Orthorhombic BaAu4Se3 from first principles

BaAu4Se3 was modelled from BaCu4Se3 (Cmcm; itself a constructed crystal) by replacing Cu by Au.

r2SCAN: meta-GGA DFT (VASP), gave the structure
PBEsol: plane-wave DFT (VASP), relaxed for itself
MACE-MPA-0: machine-learned potential, relaxed for itself

Computing times, on virtual CPUs of a shared Intel Xeon server
Method | k-points | One run
r2SCAN (VASP) | 7×7×3 | not given
r2SCAN (GPAW) | 7×7×3 | 14 min on 8 CPUs
PBEsol (VASP) | 7×7×3 | not given
HSE06 (VASP) | 4×4×2 | not given
MACE-MPA-0 | n/a | under 1 s on 1 CPU
One run is the wall time to compute the 16-atom cell from scratch, at fixed geometry with those k-points, plus any analysis of its bands, orbitals and charges, which differs between methods.

The density of states is a broadened average over interpolated bands, and can be 20% or more from the value at the Fermi level itself.

The crystal is orthorhombic, Cmcm (No. 63), with a = 3.982 Å, b = 17.429 Å, c = 11.108 Å. Its sites are Au 8f (0, 0.0113, 0.6239), 8f (0, 0.5883, 0.0634); Se 4c (0, 0.4206, 1/4), 8f (0, 0.1783, 0.0485); Ba 4c (0, 0.2365, 3/4).

Property | r2SCAN | PBEsol | MACE-MPA-0
Formation energy (eV/atom) | −0.526 | −0.440 | −0.434
Volume per atom (Å³) | 24.09 | 23.04 | 24.69
Density of states within 0.4 eV of E_F (states/eV per atom) | 0.21 | 0.24 | n/a

It has no band gap in r2SCAN, and the states at the Fermi level are mainly Au d and Se p.

At 0 K, MACE-MPA-0 finds a vibration that is very soft or unstable.